Relaxed point defects in In17Cu5Se28 (P1)

Each is one defect in a periodic cell, named by the atoms that it adds and removes. Nearby atoms may have rearranged, and its site needn't be the most stable one. Unless it was free, the lattice is the bulk crystal's, which may come from another functional.

One Cu vacancy (Cu4In17Se28, net moment 0.5 μB), relaxed in r2SCAN+rVV10:
49
Lattice="10.6959 -0.0044 -0.0613 5.3441 9.2867 -0.0374 -0.0745 -0.0095 13.1959" pbc="T T T"
In 13.867 8.894 0.922
Se 11.341 8.357 1.312
Se 5.349 3.107 1.435
Se 9.444 1.951 1.455
Se 12.19 4.2 1.484
Se 4.899 7.068 1.491
Se 2.138 0.403 1.584
Se 8.312 5.921 1.559
In 7.711 3.56 2.44
In 3.771 4.982 2.423
In 4.45 0.882 2.472
In 10.717 6.074 2.457
Cu 11.597 2.11 2.589
Cu 6.984 7.648 2.633
Se 13.732 8.844 4.837
Se 11.481 2.18 4.964
Se 3.836 4.865 5.05
Se 6.871 7.517 5.001
Se 4.639 0.88 5.087
Se 7.634 3.578 5.064
Se 10.737 6.164 5.079
In 13.113 6.772 6.424
In 9.104 7.94 6.439
In 15.948 9.258 6.357
In 7.054 1.264 6.464
In 3.011 2.641 6.488
In 9.983 3.842 6.509
In 6.095 5.416 6.562
Se 5.37 3.08 7.893
Se 12.274 4.479 7.901
Se 11.432 8.406 7.932
Se 2.286 0.433 7.97
Se 9.202 1.73 8.031
Se 8.461 5.709 7.952
Se 4.592 7.115 8.061
Cu 9.169 1.761 10.421
In 5.36 3.198 10.513
In 12.285 4.326 10.513
Cu 4.577 7.079 10.456
In 11.527 8.418 10.544
In 2.195 0.397 10.578
In 8.325 5.705 10.577
Se 13.922 8.88 11.349
Se 11.303 2.163 11.473
Se 7.733 3.375 11.485
Se 3.869 5.037 11.52
Se 6.717 7.464 11.515
Se 4.568 0.923 11.578
Se 10.712 6.155 11.56
